Relaxed point defects in SrLaMnSbO6 (P21)

Each is one defect in a periodic cell, named by the atoms that it adds and removes. Nearby atoms may have rearranged, and its site needn't be the most stable one. Unless it was free, the lattice is the bulk crystal's, which may come from another functional.

One O vacancy (La8Mn8O47Sb8Sr8), relaxed in r2SCAN+U:
79
Lattice="11.3875 0 -0.0016 -5.6889 5.7602 -8.0968 11.3778 0 16.1935" pbc="T T T"
O 3.013 4.627 -5.655
O -2.608 4.557 -5.602
O 6.746 5.7 -4.201
La 7.17 3.192 -4.104
O 0.94 5.644 -4.114
La 1.488 3.144 -4.048
O 3.133 4.468 -2.486
O 8.836 4.463 -2.481
O 2.68 1.709 -2.371
Sb -1.393 2.883 -2.015
Sb 4.288 2.89 -2.027
O 5.888 4.048 -1.853
O 0.192 4.046 -1.794
O 5.378 1.258 -1.745
O -0.262 1.271 -1.642
O 3.86 3.042 -0.116
O 9.519 3.05 -0.118
Sr 7.055 2.708 -0.03
Sr 1.381 2.814 -0.007
Sr 4.334 5.589 -0.026
Sr 10.019 5.585 -0.024
O 7.518 0.159 0.113
Sb 1.473 0.027 1.845
O 5.499 1.145 1.805
O 6.035 4.129 1.753
O 11.715 4.116 1.787
O 11.126 1.156 1.851
Sb 7.11 0.021 2.034
Mn 4.291 2.92 1.978
Mn 9.954 2.908 1.956
Sb 12.801 5.756 2.026
O 3.001 4.61 2.437
O 8.253 1.607 2.464
O 2.647 1.676 2.518
O 8.681 4.612 2.459
La 4.188 0.281 4.022
La 10.023 0.259 3.996
La 7.17 3.111 4.049
La 12.837 3.078 4.041
O 6.623 5.635 3.978
O 12.357 5.616 3.992
O 10.395 2.826 4.129
O 4.788 2.843 4.152
O 8.398 1.728 5.67
O 14.121 1.735 5.67
O 8.788 4.513 5.697
O 14.514 4.484 5.663
Mn 7.121 0.03 6.093
Mn 12.83 0.025 6.096
Sb 4.305 2.923 6.102
Sb 9.959 2.904 6.091
O 11.089 1.278 6.298
O 11.543 4.062 6.348
O 5.409 1.299 6.361
O 5.899 4.086 6.401
O 9.512 3.012 8.001
O 15.221 3.018 8.004
Sr 7.033 2.617 8.12
Sr 12.762 2.68 8.079
Sr 10.133 5.53 8.109
Sr 15.664 5.579 8.14
O 7.532 0.073 8.202
O 13.24 0.134 8.194
O 11.739 4.125 9.848
O 11.192 1.136 9.87
O 16.878 1.11 9.891
O 17.405 4.065 9.926
Sb 12.797 0.011 10.107
Mn 9.987 2.894 10.09
Mn 15.66 2.887 10.077
O 8.251 1.585 10.54
O 13.946 1.588 10.566
La 9.9 0.225 12.128
La 15.65 0.218 12.15
O 10.49 2.685 12.238
O 16.094 2.712 12.213
O 19.812 1.709 13.738
Mn 12.762 0.042 14.116
Mn 18.51 0.03 14.209
